Relaxed structures: Fm-3m Pt(111) on Pbcm PbO(100)

4 cells of Pt(111) on 1 of PbO(100), with [1-21] along [001]; the film is strained by −1.1% and −2.0% in the plane and +2.3% along its normal. The learned potential PET-MAD placed the film on the substrate, for up to three pairs of terminations. DFT then relaxed up to 6 Å on each side of the interface, with the rest of the substrate held and the rest of the film rigid, and the same atoms of each slab alone.

The interface (16 O, 16 Pb and 24 Pt atoms), relaxed in r2SCAN+rVV10:
56
Lattice="4.724 0 0 0 5.5022 0 0 0 48" pbc="T T F"
Pb 1.193 5.42 6.649
Pb 3.555 2.788 6.651
O 1.194 3.232 7.215
O 3.555 4.978 7.213
O 1.192 0.485 8.805
O 3.557 2.225 8.807
Pb 3.558 0.038 9.369
Pb 1.196 2.67 9.372
Pb 3.543 2.809 12.58
Pb 1.181 5.444 12.58
O 1.181 3.254 13.15
O 3.543 4.999 13.15
O 1.181 0.503 14.742
O 3.543 2.248 14.742
Pb 3.543 0.058 15.312
Pb 1.181 2.693 15.312
Pb 3.543 2.809 18.495
Pb 1.181 5.444 18.495
O 1.181 3.254 19.066
O 3.543 4.999 19.066
O 1.181 0.503 20.657
O 3.543 2.248 20.657
Pb 3.543 0.058 21.227
Pb 1.181 2.693 21.227
Pb 3.553 2.79 24.384
Pb 1.19 5.418 24.393
O 1.193 3.233 24.956
O 3.554 4.967 24.963
O 1.196 0.471 26.545
O 3.56 2.223 26.532
Pb 3.554 0.053 27.14
Pb 1.193 2.648 27.124
Pt 1.25 0.609 29.824
Pt 3.612 1.966 29.815
Pt 1.253 3.346 29.775
Pt 3.614 4.732 29.772
Pt 2.812 3.369 32.112
Pt 0.45 4.73 32.116
Pt 2.824 0.613 32.157
Pt 0.461 1.984 32.155
Pt 4.377 0.612 34.439
Pt 2.015 1.998 34.438
Pt 4.37 3.37 34.425
Pt 2.009 4.741 34.428
Pt 1.216 0.618 36.728
Pt 3.578 1.993 36.728
Pt 1.216 3.369 36.728
Pt 3.578 4.745 36.728
Pt 2.79 0.615 39.031
Pt 0.428 1.991 39.031
Pt 2.79 3.366 39.031
Pt 0.428 4.742 39.031
Pt 4.362 0.618 41.375
Pt 2 1.993 41.375
Pt 4.362 3.369 41.375
Pt 2 4.744 41.375

The slab of Pbcm PbO(100) alone (16 O and 16 Pb atoms), relaxed in r2SCAN+rVV10:
32
Lattice="4.724 0 0 0 5.5022 0 0 0 33.6" pbc="T T F"
Pb 3.555 2.788 6.547
Pb 1.193 5.42 6.545
O 1.194 3.232 7.11
O 3.555 4.978 7.109
O 1.192 0.485 8.7
O 3.557 2.225 8.703
Pb 3.558 0.038 9.264
Pb 1.196 2.67 9.268
Pb 3.543 2.809 12.476
Pb 1.181 5.444 12.476
O 1.181 3.254 13.046
O 3.543 4.999 13.046
O 1.181 0.503 14.638
O 3.543 2.248 14.638
Pb 3.543 0.058 15.208
Pb 1.181 2.693 15.208
Pb 3.543 2.809 18.391
Pb 1.181 5.444 18.391
O 1.181 3.254 18.961
O 3.543 4.999 18.961
O 1.181 0.503 20.553
O 3.543 2.248 20.553
Pb 3.543 0.058 21.123
Pb 1.181 2.693 21.123
Pb 3.535 2.826 24.333
Pb 1.173 5.451 24.336
O 1.184 3.269 24.913
O 3.546 5.006 24.914
O 1.184 0.518 26.481
O 3.544 2.261 26.479
Pb 3.534 0.078 27.056
Pb 1.171 2.701 27.057

The strained slab of Fm-3m Pt(111) alone (24 Pt atoms), relaxed in r2SCAN+rVV10:
24
Lattice="4.724 0 0 0 5.5022 0 0 0 25.6" pbc="T T F"
Pt 1.287 0.66 7.047
Pt 3.648 2.035 7.047
Pt 1.287 3.411 7.047
Pt 3.649 4.787 7.047
Pt 2.869 0.64 9.359
Pt 0.507 2.016 9.359
Pt 2.869 3.392 9.359
Pt 0.507 4.767 9.359
Pt 4.457 0.624 11.652
Pt 2.095 2 11.652
Pt 4.457 3.375 11.652
Pt 2.095 4.751 11.651
Pt 1.319 0.616 13.949
Pt 3.681 1.991 13.949
Pt 1.319 3.367 13.949
Pt 3.681 4.742 13.949
Pt 2.894 0.613 16.253
Pt 0.532 1.989 16.253
Pt 2.894 3.364 16.253
Pt 0.532 4.74 16.253
Pt 4.466 0.615 18.597
Pt 2.104 1.991 18.597
Pt 4.466 3.366 18.597
Pt 2.104 4.742 18.597
